Relaxed structures: I-42d CuBS2(103) on P-421m BaSe3(101)

3 cells of CuBS2(103) on 2 of BaSe3(101), with [3-3-1] along [1-1-1]; the film is strained by −2.1% and −3.1% in the plane and +2.1% along its normal. The learned potential PET-MAD placed the film on the substrate, for up to three pairs of terminations. DFT then relaxed up to 6 Å on each side of the interface, with the rest of the substrate held and the rest of the film rigid, and the same atoms of each slab alone.

The interface (42 B, 28 Ba, 42 Cu, 84 S and 84 Se atoms), relaxed in r2SCAN+rVV10:
280
Lattice="7.3075 8.4428 0 -7.3075 8.4428 0 0 0 60.48" pbc="T T F"
Se -2.279 3.914 7.739
Se -2.279 12.357 7.739
Ba -3.607 9.547 8.69
Ba 3.701 9.547 8.69
Se 0.079 0.675 9.094
Se -4.97 6.422 9.123
Se 2.337 6.422 9.123
Se 0.079 9.118 9.094
Se -1.416 7.321 9.462
Se 5.891 7.321 9.462
Se -3.561 4.552 9.623
Se 3.746 4.552 9.623
Ba -0.056 4.404 10.208
Ba -0.056 12.847 10.208
Se -5.912 9.783 10.963
Se 1.395 9.783 10.963
Se -2.214 10.37 11.515
Se 5.093 10.37 11.515
Ba -3.672 7.371 12.117
Ba 3.636 7.371 12.117
Se -0.01 7.068 12.76
Se -0.01 15.511 12.76
Se 2.246 4.382 12.868
Se 2.246 12.825 12.868
Se -1.397 5.188 13.195
Se -1.397 13.63 13.195
Se -3.654 10.952 13.318
Se 3.654 10.952 13.318
Ba 0 2.147 13.945
Ba 0 10.589 13.945
Se -5.91 7.607 14.595
Se 1.397 7.607 14.595
Se -2.256 8.292 15.126
Se 5.051 8.292 15.126
Ba -3.654 5.309 15.775
Ba 3.654 5.309 15.775
Se 0 4.946 16.402
Se 0 13.389 16.402
Se -5.051 10.711 16.526
Se 2.256 10.711 16.526
Se -1.397 3.07 16.855
Se -1.398 11.513 16.855
Se -3.654 8.834 16.978
Se 3.654 8.834 16.978
Ba 0 0.029 17.605
Ba 0 8.472 17.605
Se 1.397 5.489 18.255
Se 1.397 13.932 18.255
Se -2.256 6.174 18.786
Se 5.051 6.174 18.786
Ba -3.654 11.634 19.435
Ba 3.654 11.634 19.435
Se 0 2.828 20.062
Se 0 11.271 20.062
Se -5.051 8.593 20.186
Se 2.256 8.593 20.186
Se -1.397 9.395 20.515
Se 5.91 9.395 20.515
Se -3.654 6.716 20.638
Se 3.654 6.716 20.638
Ba 0 6.354 21.265
Ba 0 14.796 21.265
Se 1.397 3.371 21.915
Se 1.398 11.814 21.915
Se -2.256 4.056 22.446
Se -2.256 12.499 22.446
Ba -3.654 9.516 23.095
Ba 3.654 9.516 23.095
Se 0 0.711 23.722
Se 0 9.153 23.722
Se -5.051 6.475 23.846
Se 2.256 6.475 23.846
Se -1.397 7.277 24.175
Se 5.91 7.277 24.175
Se -3.654 4.599 24.298
Se 3.654 4.599 24.298
Ba 0 4.236 24.925
Ba 0 12.679 24.925
Se -5.91 9.696 25.575
Se 1.397 9.696 25.575
Se -2.256 10.381 26.106
Se 5.051 10.381 26.106
Ba -3.654 7.398 26.755
Ba 3.654 7.398 26.755
Se 0 7.036 27.382
Se 0 15.478 27.382
Se 2.269 4.377 27.52
Se 2.223 12.78 27.513
Se -1.444 5.16 27.688
Se 3.614 10.891 27.935
Se -1.403 13.622 27.912
Se -3.643 10.938 27.969
Ba 0.014 2.075 28.513
Ba -0.037 10.57 28.599
Se -5.852 7.612 29.193
Se 1.31 7.602 29.294
Se 5.012 8.13 29.878
Se -2.246 8.281 29.92
Ba -3.563 5.135 30.347
Ba 3.419 5.288 30.53
Se -0.165 4.86 30.639
Se -5.108 10.786 31.096
Se 2.234 10.683 31.192
Se -1.439 2.985 31.259
Se 0.341 13.613 31.3
Se 3.638 8.838 31.694
Se -3.632 9.044 31.691
Se -1.32 11.938 31.9
Ba 0.083 0.107 32.134
Ba -0.086 8.739 32.458
Se 0.833 5.622 32.699
Se 1.931 14.279 33
Cu -1.857 11.975 34.147
Cu 0.375 3.992 34.266
Cu 2.639 12.527 34.311
S -1.136 2.415 34.628
S 1.262 10.8 34.645
S -3.704 10.851 34.621
S -2.989 7.272 34.846
S 1.882 7.266 34.986
S -0.792 15.675 34.998
Cu -2.301 9.305 35.329
Cu 2.68 9.26 35.29
Cu 0.095 0.766 35.438
S -3.029 4.369 35.847
S -0.606 12.752 35.871
S 1.837 4.357 35.963
B -2.379 6.074 36.038
B 2.51 6.038 36.128
B 0.007 14.457 36.057
B -1.89 2.793 36.303
B -4.36 11.226 36.331
B 0.518 11.192 36.323
Cu -4.196 7.881 36.724
Cu 0.653 7.909 36.804
S -5.578 9.773 36.822
S -0.712 9.767 36.805
S 4.167 9.823 36.801
Cu 5.445 7.965 36.859
S -1.059 6.429 37.321
S 1.356 14.865 37.294
S 3.839 6.411 37.374
Cu 0.514 4.887 37.644
Cu -1.878 13.295 37.601
Cu 2.968 13.338 37.565
S -3.17 11.483 37.847
S 1.696 11.499 37.837
S -0.739 3.053 37.853
B 0.488 1.62 38.296
B -1.956 10.051 38.29
B 2.925 10.079 38.287
S -2.98 8.453 38.602
S 1.913 8.469 38.617
S 6.776 8.466 38.628
B -1.952 6.877 38.982
B 2.923 6.879 39.002
B 0.488 15.323 38.978
S -3.188 5.466 39.416
S 1.694 5.468 39.445
S -0.738 13.909 39.43
Cu -1.926 3.648 39.619
Cu 2.952 3.638 39.617
Cu 0.513 12.078 39.612
S -1.014 10.503 39.944
S 3.862 10.512 39.947
S 1.426 2.067 39.951
Cu -4.349 8.94 40.292
Cu 0.522 8.94 40.292
Cu 5.394 8.94 40.292
S -5.613 7.114 40.451
S -0.742 7.114 40.451
S 4.13 7.114 40.451
B -4.39 5.725 40.934
B 0.482 5.725 40.934
B -1.954 14.168 40.934
S -0.507 4.129 41.261
S -2.942 12.572 41.261
S 1.929 12.572 41.261
B 0.484 2.531 41.588
B -1.951 10.974 41.588
B 2.92 10.974 41.588
S -0.741 1.144 42.07
S -3.177 9.587 42.07
S 1.695 9.587 42.07
Cu -1.91 7.762 42.23
Cu 2.961 7.762 42.23
Cu 0.525 16.205 42.23
S -3.445 6.192 42.573
S 1.427 6.192 42.573
S -1.009 14.634 42.573
Cu -1.914 4.621 42.917
Cu 2.958 4.621 42.917
Cu 0.522 13.064 42.917
S 1.694 2.795 43.075
S -0.742 11.238 43.075
S 4.13 11.238 43.075
B -4.39 9.85 43.559
B 0.482 9.85 43.559
B 5.354 9.85 43.559
S -5.378 8.253 43.885
S -0.507 8.253 43.885
S 4.365 8.253 43.885
B -4.387 6.655 44.212
B 0.484 6.655 44.212
B 5.356 6.655 44.212
S -0.741 5.269 44.695
S 4.131 5.269 44.695
S 1.695 13.711 44.695
Cu 0.525 3.444 44.854
Cu -1.91 11.887 44.854
Cu 2.961 11.887 44.854
S -1.009 1.873 45.198
S -3.445 10.316 45.198
S 1.427 10.316 45.198
Cu -6.785 8.745 45.541
Cu -1.914 8.745 45.541
Cu 2.958 8.745 45.541
S -3.178 6.919 45.699
S 1.694 6.919 45.699
S -0.742 15.362 45.699
B -1.954 5.531 46.183
B 2.918 5.531 46.183
B 0.482 13.974 46.183
S -2.942 3.935 46.51
S 1.929 3.935 46.51
S -0.507 12.378 46.51
B -1.951 2.337 46.837
B -4.387 10.78 46.837
B 0.484 10.78 46.837
S -5.596 9.365 47.29
S -0.724 9.365 47.29
S 4.147 9.365 47.29
Cu -4.331 7.54 47.477
Cu 0.54 7.54 47.477
Cu 5.412 7.54 47.477
S -1.013 6 47.816
S 3.859 6 47.816
S 1.423 14.443 47.816
Cu 0.509 4.42 48.194
Cu -1.927 12.863 48.194
Cu 2.945 12.863 48.194
S -0.727 2.569 48.33
S -3.163 11.012 48.33
S 1.709 11.012 48.33
B 0.521 1.171 48.771
B -1.915 9.614 48.771
B 2.957 9.614 48.771
S -2.968 8.047 49.146
S 1.903 8.047 49.146
S 6.775 8.047 49.146
B -1.949 6.498 49.455
B 2.922 6.498 49.455
B 0.487 14.941 49.455
S -3.084 4.971 49.929
S 1.788 4.971 49.929
S -0.648 13.414 49.929
Cu -1.814 3.159 50.22
Cu -4.25 11.601 50.22
Cu 0.622 11.601 50.22
S -5.878 10.041 50.402
S -1.006 10.041 50.402
S 3.866 10.041 50.402
B 0.241 5.096 50.88
B -2.194 13.539 50.88
B 2.677 13.539 50.88
S -5.617 6.653 50.958
S -0.746 6.653 50.958
S 4.126 6.653 50.958
Cu -4.222 8.519 50.984
Cu 0.65 8.519 50.984
Cu 5.522 8.519 50.984
B 0.098 1.953 51.694
B -2.338 10.396 51.694
B 2.534 10.396 51.694
S -0.438 3.745 51.95
S -2.874 12.188 51.95
S 1.998 12.188 51.95
S -0.612 0.767 52.751
S -3.047 9.21 52.751
S 1.824 9.21 52.751

The strained slab of I-42d CuBS2(103) alone (42 B, 42 Cu and 84 S atoms), relaxed in r2SCAN+rVV10:
168
Lattice="7.3075 8.4428 0 -7.3075 8.4428 0 0 0 32" pbc="T T F"
S -1.345 2.376 6.896
S -3.781 10.819 6.897
S 1.091 10.819 6.896
Cu 0.368 3.607 7.105
Cu 2.805 12.05 7.105
Cu -2.067 12.05 7.106
S -3.063 7.271 7.23
S 1.809 7.271 7.23
S -0.627 15.714 7.23
Cu 0.125 0.872 7.638
Cu -2.311 9.315 7.638
Cu 2.561 9.315 7.638
S -2.984 4.417 8.344
S 1.887 4.417 8.343
S -0.548 12.859 8.344
B -2.361 6.147 8.409
B 2.511 6.147 8.409
B 0.075 14.59 8.409
B -1.935 2.773 8.657
B -4.371 11.216 8.658
B 0.501 11.216 8.657
Cu -4.191 7.939 9.114
Cu 0.681 7.939 9.115
Cu 5.553 7.939 9.115
S -5.609 9.789 9.132
S -0.737 9.79 9.132
S 4.135 9.79 9.132
S -1.037 6.473 9.685
S 3.835 6.473 9.685
S 1.399 14.916 9.685
Cu 0.479 4.874 10.007
Cu -1.957 13.316 10.007
Cu 2.915 13.317 10.007
S -0.756 3.028 10.186
S -3.191 11.47 10.186
S 1.68 11.471 10.186
B 0.481 1.618 10.637
B -1.955 10.06 10.637
B 2.916 10.06 10.637
S -2.979 8.47 10.967
S 1.893 8.47 10.968
S 6.765 8.471 10.967
B -1.953 6.895 11.339
B 2.918 6.895 11.339
B 0.483 15.338 11.339
S -3.181 5.477 11.787
S 1.69 5.477 11.787
S -0.745 13.92 11.787
Cu -1.922 3.648 11.964
Cu 2.95 3.648 11.964
Cu 0.514 12.091 11.964
S 1.417 2.076 12.292
S -1.019 10.519 12.293
S 3.853 10.519 12.292
Cu -4.355 8.953 12.644
Cu 0.517 8.953 12.644
Cu 5.388 8.953 12.644
S -5.619 7.127 12.802
S -0.747 7.127 12.802
S 4.124 7.127 12.802
B -4.396 5.738 13.286
B 0.476 5.738 13.286
B -1.96 14.181 13.286
S -0.512 4.142 13.613
S -2.948 12.585 13.613
S 1.924 12.585 13.613
B 0.479 2.544 13.939
B -1.957 10.987 13.939
B 2.915 10.987 13.939
S -0.747 1.157 14.422
S -3.183 9.6 14.422
S 1.689 9.6 14.422
Cu -1.916 7.776 14.581
Cu 2.956 7.776 14.581
Cu 0.52 16.218 14.581
S -3.45 6.205 14.925
S 1.421 6.205 14.925
S -1.015 14.648 14.925
Cu -1.919 4.634 15.268
Cu 2.952 4.634 15.268
Cu 0.517 13.077 15.268
S 1.689 2.808 15.427
S -0.747 11.251 15.427
S 4.124 11.251 15.427
B -4.396 9.863 15.91
B 0.476 9.863 15.91
B 5.348 9.863 15.91
S -5.384 8.267 16.237
S -0.512 8.267 16.237
S 4.359 8.267 16.237
B -4.393 6.668 16.564
B 0.479 6.668 16.564
B 5.35 6.668 16.564
S -0.747 5.282 17.046
S 4.125 5.282 17.046
S 1.689 13.725 17.046
Cu 0.52 3.457 17.206
Cu -1.916 11.9 17.206
Cu 2.956 11.9 17.206
S -1.015 1.886 17.549
S -3.45 10.329 17.549
S 1.421 10.329 17.549
Cu -6.791 8.759 17.893
Cu -1.919 8.759 17.893
Cu 2.953 8.759 17.893
S -3.183 6.933 18.051
S 1.689 6.933 18.051
S -0.747 15.375 18.051
B -1.96 5.544 18.535
B 2.912 5.544 18.535
B 0.476 13.987 18.535
S -2.948 3.948 18.861
S 1.924 3.948 18.861
S -0.512 12.391 18.861
B -1.957 2.35 19.188
B -4.393 10.793 19.188
B 0.479 10.793 19.188
S -5.601 9.378 19.642
S -0.73 9.378 19.642
S 4.142 9.378 19.642
Cu -4.337 7.554 19.828
Cu 0.535 7.554 19.828
Cu 5.406 7.554 19.828
S -1.018 6.013 20.168
S 3.853 6.013 20.168
S 1.418 14.456 20.168
Cu 0.504 4.434 20.545
Cu -1.932 12.877 20.545
Cu 2.939 12.877 20.545
S -0.733 2.583 20.682
S -3.169 11.025 20.682
S 1.703 11.025 20.682
B 0.515 1.184 21.123
B -1.92 9.627 21.123
B 2.951 9.627 21.123
S -2.974 8.06 21.498
S 1.898 8.06 21.498
S 6.77 8.06 21.498
B -1.955 6.511 21.807
B 2.917 6.511 21.807
B 0.481 14.954 21.807
S -3.089 4.984 22.28
S 1.782 4.984 22.28
S -0.653 13.427 22.28
Cu -1.82 3.172 22.572
Cu -4.255 11.614 22.572
Cu 0.616 11.614 22.572
S -5.883 10.055 22.754
S -1.012 10.055 22.754
S 3.86 10.055 22.754
B 0.236 5.109 23.232
B -2.2 13.552 23.232
B 2.672 13.552 23.232
S -5.623 6.667 23.31
S -0.751 6.667 23.31
S 4.12 6.667 23.31
Cu -4.227 8.533 23.336
Cu 0.644 8.533 23.336
Cu 5.516 8.533 23.336
B 0.092 1.966 24.045
B -2.344 10.409 24.045
B 2.528 10.409 24.045
S -0.444 3.758 24.301
S -2.879 12.201 24.301
S 1.992 12.201 24.301
S -0.617 0.78 25.102
S -3.053 9.223 25.102
S 1.819 9.223 25.102

The interface (42 B, 28 Ba, 42 Cu, 84 S and 84 Se atoms), relaxed in r2SCAN+rVV10:
280
Lattice="7.3075 8.4428 0 -7.3075 8.4428 0 0 0 57.6" pbc="T T F"
Se -2.279 3.914 6.509
Se -2.279 12.357 6.509
Ba -3.607 9.547 7.46
Ba 3.701 9.547 7.46
Se 0.079 0.675 7.864
Se -4.97 6.422 7.893
Se 2.337 6.422 7.893
Se 0.079 9.118 7.864
Se -1.416 7.321 8.232
Se 5.891 7.321 8.232
Se -3.561 4.552 8.393
Se 3.746 4.552 8.393
Ba -0.056 4.404 8.978
Ba -0.056 12.847 8.978
Se -5.912 9.783 9.733
Se 1.395 9.783 9.733
Se -2.214 10.37 10.284
Se 5.093 10.37 10.284
Ba -3.672 7.371 10.887
Ba 3.636 7.371 10.887
Se -0.01 7.068 11.53
Se -0.01 15.511 11.53
Se 2.246 4.382 11.638
Se 2.246 12.825 11.638
Se -1.397 5.188 11.965
Se -1.397 13.63 11.965
Se -3.654 10.952 12.088
Se 3.654 10.952 12.088
Ba 0 2.147 12.715
Ba 0 10.589 12.715
Se -5.91 7.607 13.365
Se 1.397 7.607 13.365
Se -2.256 8.292 13.896
Se 5.051 8.292 13.896
Ba -3.654 5.309 14.545
Ba 3.654 5.309 14.545
Se 0 4.946 15.172
Se 0 13.389 15.172
Se -5.051 10.711 15.295
Se 2.256 10.711 15.295
Se -1.397 3.07 15.625
Se -1.398 11.513 15.625
Se -3.654 8.834 15.748
Se 3.654 8.834 15.748
Ba 0 0.029 16.375
Ba 0 8.472 16.375
Se 1.397 5.489 17.025
Se 1.397 13.932 17.025
Se -2.256 6.174 17.556
Se 5.051 6.174 17.556
Ba -3.654 11.634 18.205
Ba 3.654 11.634 18.205
Se 0 2.828 18.832
Se 0 11.271 18.832
Se -5.051 8.593 18.955
Se 2.256 8.593 18.955
Se -1.397 9.395 19.285
Se 5.91 9.395 19.285
Se -3.654 6.716 19.408
Se 3.654 6.716 19.408
Ba 0 6.354 20.035
Ba 0 14.796 20.035
Se 1.397 3.371 20.685
Se 1.398 11.814 20.685
Se -2.256 4.056 21.216
Se -2.256 12.499 21.216
Ba -3.654 9.516 21.865
Ba 3.654 9.516 21.865
Se 0 0.711 22.492
Se 0 9.153 22.492
Se -5.051 6.475 22.615
Se 2.256 6.475 22.615
Se -1.397 7.277 22.945
Se 5.91 7.277 22.945
Se -3.654 4.599 23.068
Se 3.654 4.599 23.068
Ba 0 4.236 23.695
Ba 0 12.679 23.695
Se -5.91 9.696 24.345
Se 1.397 9.696 24.345
Se -2.256 10.381 24.876
Se 5.051 10.381 24.876
Ba -3.654 7.398 25.525
Ba 3.654 7.398 25.525
Se 0 7.036 26.152
Se 0 15.478 26.152
Se 2.232 4.305 26.328
Se 2.275 12.826 26.31
Se -1.465 13.606 26.441
Se -1.379 5.163 26.659
Se -3.677 10.86 26.724
Se 3.669 10.942 26.736
Ba 0.003 10.562 27.331
Ba -0.042 2.097 27.396
Se 1.488 7.573 27.94
Se -5.993 7.586 28.047
Se -2.213 8.169 28.535
Se 4.982 8.186 28.656
Ba 3.773 4.999 29.164
Ba -3.765 5.333 29.294
Se -0.196 13.17 29.48
Se 2.263 10.835 29.932
Se 0.236 5.024 30.023
Se -5.059 10.491 30.103
Se -1.436 11.311 30.281
Se -1.301 3.27 30.375
Se -3.505 8.731 30.44
Se 3.642 9.005 30.454
Ba 0.211 8.489 30.79
Ba 7.101 8.546 31.1
Se 0.94 14.071 31.353
Se 1.803 5.411 31.851
S 4.664 6.94 32.895
S -0.873 6.758 33.025
S -4.973 7.142 33.204
B 0.518 5.645 33.498
S -2.562 12.374 33.684
S 2.349 12.411 33.672
S -0.28 3.878 33.768
B -1.981 14.119 33.943
B -4.448 5.724 34.118
Cu 3.333 7.625 34.617
S -0.486 1.019 34.715
S -2.955 9.534 34.709
S 1.959 9.492 34.65
B 0.498 2.59 34.766
Cu -6.464 7.641 34.807
Cu -1.707 7.71 34.812
B 2.954 11.045 34.773
B -1.922 11.055 34.808
S 1.681 6.088 35.079
Cu 3.307 4.548 35.346
S -0.691 14.468 35.267
S -3.131 6.017 35.4
Cu 0.985 12.941 35.393
Cu -1.574 4.417 35.523
S 2.038 2.732 35.748
S -0.348 11.152 35.733
S 4.463 11.092 35.782
B 0.773 9.608 36.193
B 5.607 9.581 36.223
B -4.129 9.652 36.234
S 4.6 8.022 36.491
S -0.255 8.065 36.485
S -5.115 8.079 36.577
B 0.791 6.478 36.772
B -1.647 14.907 36.883
B -4.076 6.499 36.962
S -0.438 5.078 37.313
S -2.904 13.505 37.291
S 1.976 13.535 37.356
Cu 0.788 3.232 37.504
Cu -1.622 11.687 37.459
Cu 3.213 11.69 37.502
S -0.737 1.646 37.843
S -3.153 10.112 37.849
S 1.715 10.082 37.839
Cu -6.52 8.541 38.209
Cu 3.252 8.517 38.184
Cu -1.605 8.552 38.168
S 1.97 6.71 38.323
S -2.865 6.741 38.414
S -0.467 15.161 38.377
B -1.663 5.314 38.821
B 3.191 5.311 38.802
B 0.75 13.753 38.832
S -2.663 3.699 39.156
S 2.208 3.699 39.156
S -0.228 12.141 39.156
B -1.673 2.1 39.483
B -4.108 10.543 39.483
B 0.763 10.543 39.483
S -5.334 9.157 39.965
S -0.462 9.157 39.965
S 4.41 9.157 39.965
Cu -4.067 7.332 40.125
Cu 0.804 7.332 40.125
Cu 5.676 7.332 40.125
S -0.73 5.761 40.468
S 4.142 5.761 40.468
S 1.706 14.204 40.468
Cu 0.801 4.191 40.812
Cu -1.635 12.633 40.812
Cu 3.237 12.633 40.812
S -0.463 2.365 40.97
S -2.899 10.807 40.97
S 1.973 10.807 40.97
B 0.761 0.976 41.454
B -1.675 9.419 41.454
B 3.197 9.419 41.454
S -2.663 7.823 41.78
S 2.208 7.823 41.78
S -0.228 16.266 41.78
B -1.672 6.225 42.107
B 3.199 6.225 42.107
B 0.763 14.668 42.107
S -2.898 4.838 42.59
S 1.974 4.838 42.59
S -0.462 13.281 42.59
Cu -1.632 3.013 42.749
Cu -4.067 11.456 42.749
Cu 0.804 11.456 42.749
S -5.602 9.886 43.093
S -0.73 9.886 43.093
S 4.142 9.886 43.093
Cu -4.071 8.315 43.436
Cu 0.801 8.315 43.436
Cu 5.673 8.315 43.436
S -5.334 6.489 43.594
S -0.463 6.489 43.594
S 4.409 6.489 43.594
B -4.111 5.101 44.078
B 0.761 5.101 44.078
B -1.675 13.543 44.078
S -0.228 3.505 44.405
S -2.663 11.947 44.405
S 2.208 11.947 44.405
B 0.763 1.906 44.731
B -1.672 10.349 44.731
B 3.199 10.349 44.731
S -2.898 8.963 45.214
S 1.974 8.963 45.214
S 6.845 8.963 45.214
Cu -1.631 7.138 45.373
Cu 3.24 7.138 45.373
Cu 0.804 15.581 45.373
S -3.166 5.567 45.717
S 1.706 5.567 45.717
S -0.73 14.01 45.717
Cu -1.631 3.998 46.06
Cu 3.24 3.998 46.06
Cu 0.804 12.441 46.06
S -5.333 10.612 46.218
S -0.462 10.612 46.218
S 4.41 10.612 46.218
B -4.107 9.201 46.673
B 0.764 9.201 46.673
B 5.636 9.201 46.673
S -5.118 7.625 47.047
S -0.247 7.625 47.047
S 4.625 7.625 47.047
B -4.09 6.038 47.375
B 0.782 6.038 47.375
B -1.654 14.48 47.375
S -0.461 4.632 47.835
S -2.897 13.074 47.835
S 1.975 13.074 47.835
Cu 0.78 2.783 48.005
Cu -1.656 11.226 48.005
Cu 3.215 11.226 48.005
S -0.743 1.187 48.316
S -3.179 9.63 48.316
S 1.693 9.63 48.316
S -2.871 6.313 48.872
S 2.001 6.313 48.872
Cu -6.34 8.172 48.901
Cu -1.469 8.172 48.901
Cu 3.403 8.172 48.901
S -0.435 14.756 48.872
B -1.65 4.886 49.365
B 3.222 4.887 49.365
B 0.786 13.329 49.365
B -4.486 9.96 49.611
B 0.386 9.96 49.611
B 5.257 9.96 49.611
S -2.683 3.24 49.665
S 2.188 3.24 49.665
S -0.248 11.683 49.665
Cu -4.451 6.782 50.352
Cu 0.421 6.782 50.352
Cu 5.293 6.782 50.352
S -5.192 8.82 50.762
S -0.32 8.82 50.762
S 4.551 8.82 50.762
Cu 0.635 3.99 50.907
Cu -1.801 12.433 50.907
Cu 3.07 12.433 50.907
S -1.024 5.285 51.117
S 3.848 5.285 51.117
S 1.412 13.728 51.117

The strained slab of I-42d CuBS2(103) alone (42 B, 42 Cu and 84 S atoms), relaxed in r2SCAN+rVV10:
168
Lattice="7.3075 8.4428 0 -7.3075 8.4428 0 0 0 32" pbc="T T F"
S -5.271 6.888 6.898
S -0.4 6.887 6.899
S 4.473 6.888 6.898
S -0.18 3.906 7.689
S -2.616 12.349 7.689
S 2.256 12.349 7.69
B -4.555 5.706 7.959
B 0.317 5.705 7.959
B -2.119 14.148 7.959
S -0.5 1.018 8.688
Cu -6.437 7.61 8.679
Cu -1.566 7.61 8.679
Cu 3.306 7.609 8.679
S -2.936 9.461 8.688
S 1.936 9.461 8.688
B 0.489 2.57 8.777
B -1.947 11.013 8.777
B 2.924 11.013 8.777
S -3.196 6.053 9.241
S 1.675 6.053 9.241
S -0.761 14.495 9.241
Cu -1.56 4.5 9.409
Cu 3.312 4.5 9.409
Cu 0.876 12.943 9.409
S 2.037 2.69 9.733
S -0.399 11.133 9.733
S 4.473 11.133 9.733
B -4.132 9.604 10.201
B 0.739 9.604 10.201
B 5.611 9.604 10.2
S -5.154 8.053 10.503
S -0.283 8.053 10.503
S 4.589 8.053 10.503
B -4.096 6.487 10.875
B 0.776 6.487 10.875
B -1.66 14.93 10.875
S -0.477 5.081 11.309
S 4.394 5.081 11.309
S 1.959 13.523 11.309
Cu 0.775 3.24 11.463
Cu -1.661 11.683 11.463
Cu 3.211 11.683 11.463
S -0.75 1.654 11.834
S -3.186 10.097 11.834
S 1.686 10.097 11.834
Cu -6.515 8.544 12.174
Cu -1.644 8.544 12.174
Cu 3.228 8.544 12.174
S -2.91 6.731 12.367
S 1.961 6.731 12.367
S -0.474 15.174 12.367
B -1.699 5.316 12.809
B 3.173 5.316 12.809
B 0.737 13.759 12.809
S -2.689 3.707 13.144
S 2.182 3.707 13.144
S -0.253 12.15 13.144
B -1.698 2.109 13.471
B -4.134 10.551 13.471
B 0.738 10.551 13.471
S -5.36 9.165 13.954
S -0.488 9.165 13.954
S 4.384 9.165 13.954
Cu -4.093 7.34 14.113
Cu 0.779 7.34 14.113
Cu 5.65 7.34 14.113
S -0.756 5.769 14.456
S 4.116 5.77 14.456
S 1.68 14.212 14.456
Cu 0.775 4.199 14.8
Cu -1.66 12.642 14.8
Cu 3.211 12.642 14.8
S -0.488 2.373 14.958
S -2.924 10.816 14.958
S 1.947 10.816 14.958
B 0.735 0.985 15.442
B -1.701 9.427 15.442
B 3.171 9.427 15.442
S -2.689 7.831 15.769
S 2.182 7.831 15.769
S -0.253 16.274 15.769
B -1.698 6.233 16.095
B 3.174 6.233 16.095
B 0.738 14.676 16.095
S -2.924 4.846 16.578
S 1.948 4.846 16.578
S -0.488 13.289 16.578
Cu -1.657 3.022 16.737
Cu -4.093 11.464 16.737
Cu 0.779 11.464 16.737
S -5.628 9.894 17.081
S -0.756 9.894 17.081
S 4.116 9.894 17.081
Cu -4.096 8.323 17.424
Cu 0.775 8.323 17.424
Cu 5.647 8.323 17.424
S -5.36 6.497 17.583
S -0.488 6.497 17.583
S 4.383 6.497 17.583
B -4.137 5.109 18.066
B 0.735 5.109 18.066
B -1.701 13.552 18.066
S -0.253 3.513 18.393
S -2.689 11.956 18.393
S 2.182 11.956 18.393
B 0.738 1.915 18.72
B -1.698 10.357 18.72
B 3.174 10.357 18.72
S -2.924 8.971 19.202
S 1.948 8.971 19.202
S 6.82 8.971 19.202
Cu -1.657 7.146 19.362
Cu 3.214 7.146 19.362
Cu 0.779 15.589 19.362
S -3.192 5.575 19.705
S 1.68 5.575 19.705
S -0.756 14.018 19.705
Cu -1.657 4.007 20.048
Cu 3.215 4.007 20.048
Cu 0.779 12.45 20.048
S -5.359 10.62 20.206
S -0.487 10.62 20.206
S 4.384 10.62 20.206
B -4.133 9.21 20.661
B 0.738 9.21 20.661
B 5.61 9.21 20.661
S -5.144 7.633 21.036
S -0.272 7.633 21.036
S 4.599 7.633 21.036
B -4.116 6.046 21.363
B 0.756 6.046 21.363
B -1.68 14.489 21.363
S -0.487 4.64 21.823
S -2.923 13.083 21.823
S 1.949 13.083 21.823
Cu 0.754 2.792 21.993
Cu -1.682 11.234 21.993
Cu 3.19 11.234 21.993
S -0.768 1.195 22.305
S -3.204 9.638 22.305
S 1.667 9.638 22.305
S -2.896 6.321 22.86
S 1.976 6.321 22.86
Cu -6.366 8.181 22.89
Cu -1.495 8.181 22.89
Cu 3.377 8.181 22.89
S -0.46 14.764 22.86
B -1.676 4.895 23.353
B 3.196 4.895 23.353
B 0.76 13.338 23.353
B -4.512 9.969 23.599
B 0.36 9.969 23.599
B 5.232 9.969 23.599
S -2.709 3.249 23.653
S 2.163 3.249 23.653
S -0.273 11.691 23.653
Cu -4.476 6.79 24.34
Cu 0.395 6.79 24.34
Cu 5.267 6.79 24.34
S -5.218 8.828 24.751
S -0.346 8.828 24.751
S 4.526 8.828 24.751
Cu 0.609 3.999 24.896
Cu -1.827 12.441 24.896
Cu 3.045 12.441 24.896
S -1.05 5.293 25.106
S 3.822 5.293 25.106
S 1.386 13.736 25.106
